Relaxed surfaces of Pt4Te3Cl4 (P-1)

Miller indices refer to the conventional cell with roughly a = 8.2 Å, b = 8.1 Å, c = 8.3 Å, alpha = 73.9°, beta = 81.3°, gamma = 85.1°. A slab's termination, or an adsorbate's site, needn't be the most stable one. Unless it was free, the lattice is the bulk crystal's, which may come from another functional.

A (011) slab (16 Cl, 16 Pt and 12 Te atoms), relaxed in r2SCAN+rVV10:
44
Lattice="8.2514 0 0 0.5746 9.7701 0 0 0 27.2124" pbc="T T F"
Cl 7.388 6.678 6.92
Cl 1.593 9.096 7.735
Pt 7.511 8.703 8.246
Te 2.088 5.637 8.271
Cl 3.278 2.096 8.586
Pt 7.918 5.174 8.734
Te 5.079 8.298 8.803
Cl 5.537 4.748 9.214
Pt 2.101 7.731 9.686
Te 6.714 0.901 9.774
Pt 3.071 4.058 10.074
Pt 4.18 0.612 10.332
Te 0.537 3.736 10.614
Pt 5.67 6.7 10.697
Cl 2.279 9.685 11.169
Te 2.714 6.15 11.585
Pt 8.148 9.247 11.674
Cl 3.996 2.57 11.82
Te 5.72 8.788 12.128
Pt 8.555 5.654 12.212
Cl 6.174 5.315 12.609
Cl 8.69 7.734 13.479
Cl 0.136 2.036 13.734
Cl 2.652 4.455 14.604
Pt 0.271 4.117 15
Te 3.106 0.983 15.084
Cl 4.83 7.2 15.393
Pt 0.678 0.523 15.538
Te 6.112 3.62 15.628
Cl 6.547 0.085 16.044
Pt 3.156 3.07 16.515
Te 8.289 6.034 16.599
Pt 4.646 9.159 16.881
Pt 5.755 5.712 17.139
Te 2.112 8.869 17.438
Pt 6.725 2.039 17.526
Cl 3.289 5.022 17.999
Te 3.747 1.472 18.409
Pt 0.908 4.596 18.478
Cl 5.548 7.674 18.627
Te 6.738 4.133 18.941
Pt 1.315 1.067 18.967
Cl 7.233 0.674 19.478
Cl 1.438 3.092 20.292

A (101) slab (16 Cl, 16 Pt and 12 Te atoms), relaxed in r2SCAN+rVV10:
44
Lattice="8.1339 0 0 -1.6247 10.5839 0 0 0 27.4957" pbc="T T F"
Cl 6.897 2.938 7.042
Te 4.587 0.701 8.546
Pt 7.068 1.119 8.617
Cl 1.303 1.361 8.707
Cl 4.193 4.135 8.834
Pt 6.582 4.432 8.898
Te 0.898 4.876 9.18
Cl 0.683 8.528 9.588
Pt 2.984 9.181 10.058
Te 5.482 9.837 10.307
Pt 4.16 2.337 10.459
Pt 1.14 2.858 10.643
Te 6.344 5.935 10.907
Pt 0.7 6.595 11.14
Cl 3.085 7.17 11.444
Te 4.427 0.362 11.968
Pt 6.858 0.813 12.302
Cl 1.111 1.1 12.325
Cl 4.018 3.769 12.412
Pt 6.396 4.026 12.579
Te 0.758 4.448 12.593
Cl -0.051 8.305 13.196
Cl 6.56 2.279 14.3
Te 5.751 6.136 14.903
Pt 0.113 6.558 14.917
Cl 2.491 6.815 15.084
Cl 5.398 9.484 15.171
Pt -0.349 9.771 15.194
Te 2.082 10.222 15.528
Cl 3.424 3.414 16.051
Pt 5.809 3.989 16.356
Te 0.165 4.649 16.589
Pt 5.369 7.726 16.852
Pt 2.349 8.247 17.036
Te 1.027 0.747 17.189
Pt 3.525 1.403 17.437
Cl 5.826 2.056 17.908
Te 5.611 5.707 18.316
Pt -0.073 6.152 18.598
Cl 2.316 6.449 18.661
Cl 5.206 9.223 18.789
Pt -0.559 9.465 18.878
Te 1.922 9.883 18.949
Cl -0.387 7.646 20.454

A (1-10) slab (24 Cl, 24 Pt and 18 Te atoms), relaxed in r2SCAN+rVV10:
66
Lattice="8.2703 0 0 4.6068 11.5398 0 0 0 32.1995" pbc="T T F"
Cl 10.658 6.544 6.926
Cl 5.346 5.299 8.231
Pt 3.017 4.708 8.361
Te 8.902 3.943 8.616
Pt 10.413 7.898 8.923
Te 4.519 8.653 8.959
Cl 8.126 7.277 9.213
Cl 7.246 0.726 9.754
Pt 1.201 1.72 9.846
Te 3.572 2.728 9.822
Pt 5.126 6.591 10.263
Pt 8.56 5.396 10.677
Cl 6.541 11.139 10.835
Te 10.118 9.281 11.03
Pt 4.247 10.244 11.017
Cl 5.571 4.695 11.701
Te 9.176 3.305 11.907
Pt 3.298 4.023 12.013
Te 4.765 8.046 12.293
Cl 4.883 1.053 12.584
Pt 10.619 7.309 12.551
Cl 8.264 6.72 12.764
Cl 12.482 11.37 13.725
Cl 2.99 5.448 13.932
Pt 10.135 10.764 13.998
Te 7.731 10.022 14.285
Pt 4.576 2.474 14.544
Te 6.95 3.257 14.639
Cl 2.318 1.764 14.93
Pt 8.266 7.761 15.447
Te 10.655 8.764 15.472
Cl 5.987 6.836 15.583
Pt 7.565 1.127 15.828
Pt 7.362 11.397 16.372
Cl 8.939 5.689 16.616
Te 4.271 3.76 16.727
Pt 6.661 4.764 16.753
Cl 4.338 10.761 17.269
Te 7.976 9.267 17.561
Pt 10.35 10.05 17.656
Te 7.195 2.502 17.915
Pt 4.791 1.761 18.201
Cl 3.666 7.077 18.268
Cl 2.444 1.155 18.474
Cl 6.662 5.804 19.436
Pt 4.307 5.215 19.649
Cl 10.043 11.471 19.615
Te 1.891 4.479 19.906
Pt 11.628 8.501 20.186
Te 5.75 9.22 20.292
Cl 9.355 7.83 20.499
Pt 2.409 2.281 21.182
Te 4.808 3.243 21.17
Cl 8.385 1.385 21.364
Pt 6.366 7.128 21.523
Pt 9.8 5.933 21.937
Cl 3.073 0.258 22.446
Te 11.354 9.796 22.377
Pt 5.455 10.804 22.354
Cl 6.801 5.247 22.986
Te 2.137 3.871 23.241
Pt 4.513 4.627 23.276
Te 6.024 8.581 23.583
Pt 3.639 7.816 23.839
Cl 9.58 7.225 23.968
Cl 4.268 5.981 25.273

A (-111) slab (24 Cl, 24 Pt and 18 Te atoms), relaxed in r2SCAN+rVV10:
66
Lattice="9.787 0 0 4.2948 11.32 0 0 0 30.7431" pbc="T T F"
Te 5.305 8.025 7.544
Cl 8.746 8.93 7.556
Cl 1.993 0.063 8.049
Pt 3.804 6.103 8.497
Cl 2.698 4.122 8.643
Pt 7.413 7.325 8.769
Pt 4.802 9.882 9.197
Pt 8.262 10.643 9.215
Te 5.911 5.693 9.919
Cl 9.342 6.604 10.027
Te 3.369 8.057 10.146
Te 10.168 10.044 10.715
Cl 9.682 0.287 10.853
Te 3.437 1.058 10.99
Cl 6.912 2.317 11.697
Pt 5.246 7.368 11.689
Pt 8.756 8.222 11.726
Pt 6.114 10.763 12.111
Te 10.448 3.602 12.347
Cl 4.072 4.359 12.524
Pt 5.448 0.522 12.558
Cl 7.244 6.675 12.826
Pt 8.837 1.722 13.13
Cl 11.427 6.849 13.085
Cl 4.754 9.137 13.252
Te 8.147 9.992 13.422
Pt 2.671 2.78 13.656
Cl 11.677 11.233 13.974
Pt 9.845 5.319 14.101
Pt 3.64 6.082 14.19
Te 1.026 1.168 14.724
Cl 4.587 1.932 14.91
Te 8.349 3.496 14.987
Te 5.477 5.415 15.756
Cl 9.239 6.979 15.833
Te 3.012 7.743 16.019
Pt 10.186 2.829 16.553
Pt 3.981 3.592 16.642
Cl 6.444 8.998 16.769
Pt 11.155 6.131 17.087
Te 9.973 10.239 17.321
Cl 13.367 11.093 17.491
Pt 4.989 7.189 17.613
Cl 2.399 2.062 17.658
Cl 6.582 2.236 17.917
Cl 9.754 4.552 18.219
Pt 8.378 8.389 18.185
Te 3.378 5.309 18.396
Pt 12.007 9.468 18.632
Pt 5.07 0.689 19.017
Cl 6.914 6.594 19.046
Pt 8.58 1.543 19.054
Te 10.389 7.853 19.753
Cl 4.144 8.624 19.89
Te 7.952 10.187 20.028
Te 0.67 0.854 20.597
Cl 4.484 2.306 20.716
Te 7.915 3.218 20.824
Pt 9.859 9.588 21.528
Pt 13.319 10.349 21.546
Pt 6.413 1.586 21.974
Cl 11.127 4.789 22.1
Pt 10.022 2.808 22.246
Cl 11.833 8.848 22.694
Te 8.521 0.885 23.199
Cl 9.375 11.301 23.187

A (011) slab (24 Cl, 24 Pt and 18 Te atoms), relaxed in r2SCAN+rVV10 with the first 24 atoms held:
66
Lattice="8.2514 0 0 0.5746 9.7701 0 0 0 33.713" pbc="T T F"
Cl 8.361 2.171 13.631
Cl 0.465 7.599 13.582
Cl 2.551 4.468 14.649
Te 3.03 0.951 14.947
Pt 8.452 4.13 14.98
Cl 4.762 7.114 15.248
Pt 0.578 0.516 15.291
Te 6.014 3.634 15.457
Cl 6.459 0.101 15.727
Pt 3.027 2.984 16.444
Te 8.152 5.98 16.639
Pt 4.541 9.062 16.693
Pt 5.608 5.647 17.02
Te 1.996 8.729 17.074
Pt 6.547 1.955 17.269
Cl 3.115 4.838 17.986
Te 3.56 1.304 18.256
Pt 0.744 4.423 18.422
Cl 5.386 7.595 18.465
Pt 1.122 0.809 18.733
Te 6.544 3.988 18.766
Cl 7.023 0.47 19.064
Cl 1.213 2.768 20.082
Cl 1.432 7.11 20.131
Cl 7.52 6.777 6.902
Cl 1.707 9.162 7.809
Te 2.218 5.689 8.272
Pt 7.626 8.755 8.296
Cl 3.408 2.102 8.602
Pt 8.035 5.222 8.679
Te 5.181 8.339 8.792
Cl 5.658 4.766 9.122
Pt 2.196 7.753 9.732
Te 6.815 0.882 9.907
Pt 3.174 4.075 10.065
Pt 4.263 0.611 10.367
Te 0.629 3.745 10.533
Pt 5.744 6.689 10.642
Cl 2.325 9.667 11.265
Te 2.787 6.138 11.605
Cl 4.049 2.582 11.834
Pt 8.202 9.178 11.789
Te 5.754 8.73 12.145
Pt 0.37 5.615 12.184
Cl 6.236 5.264 12.509
Cl 3.912 9.444 21.204
Pt 1.527 9.094 21.529
Te 4.395 5.979 21.568
Cl 5.525 2.357 21.879
Pt 1.946 5.531 21.924
Te 7.362 8.571 22.108
Cl 7.823 5.042 22.448
Pt 4.405 8.019 23.071
Te 0.693 1.194 23.18
Pt 5.311 4.328 23.346
Pt 6.4 0.863 23.648
Te 2.758 4.057 23.806
Pt 7.952 6.956 23.981
Cl 3.916 0.172 24.592
Te 4.968 6.37 24.921
Pt 2.113 9.487 25.034
Cl 6.165 2.837 25.111
Pt 2.522 5.954 25.417
Te 7.931 9.02 25.442
Cl 8.441 5.547 25.904
Cl 2.629 7.932 26.811
